Relaxed crystal structures

V4CN3 (P-6m2), relaxed in r2SCAN:
{"group": "P-6m2", "cell": {"a": 5.509, "c": 2.633}, "sites": [["V", "1f", "2/3", "1/3", 0.5], ["V", "3k", 0.1664, 0.8336, 0.5], ["C", "1a", 0, 0, 0], ["N", "3j", 0.5006, 0.4994, 0]]}

V9ON8 (P-6m2), relaxed in r2SCAN:
{"group": "P-6m2", "cell": {"a": 8.187, "c": 2.637}, "sites": [["V", "3k", 0.1135, 0.8865, 0.5], ["V", "3k", 0.4443, 0.5557, 0.5], ["V", "3k", 0.778, 0.222, 0.5], ["O", "1a", 0, 0, 0], ["N", "1c", "1/3", "2/3", 0], ["N", "1e", "2/3", "1/3", 0], ["N", "6l", 0.3327, -0.0009, 0]]}

V9CN8 (P-6m2), relaxed in r2SCAN:
{"group": "P-6m2", "cell": {"a": 8.216, "c": 2.634}, "sites": [["V", "3k", 0.1117, 0.8883, 0.5], ["V", "3k", 0.4446, 0.5554, 0.5], ["V", "3k", 0.7776, 0.2224, 0.5], ["C", "1a", 0, 0, 0], ["N", "1c", "1/3", "2/3", 0], ["N", "1e", "2/3", "1/3", 0], ["N", "6l", 0.3346, 0.0005, 0]]}

V9CON7 (P-6m2), relaxed in r2SCAN:
{"group": "P-6m2", "cell": {"a": 8.204, "c": 2.645}, "sites": [["V", "3k", 0.1135, 0.8865, 0.5], ["V", "3k", 0.4449, 0.5551, 0.5], ["V", "3k", 0.7779, 0.2221, 0.5], ["O", "1a", 0, 0, 0], ["C", "1c", "1/3", "2/3", 0], ["N", "1e", "2/3", "1/3", 0], ["N", "6l", 0.3321, -0.0003, 0]]}

VN (I4/mmm), relaxed in r2SCAN:
{"group": "I4/mmm", "cell": {"a": 2.963, "c": 4.069}, "sites": [["V", "2a", 0, 0, 0], ["N", "2b", 0, 0, 0.5]]}
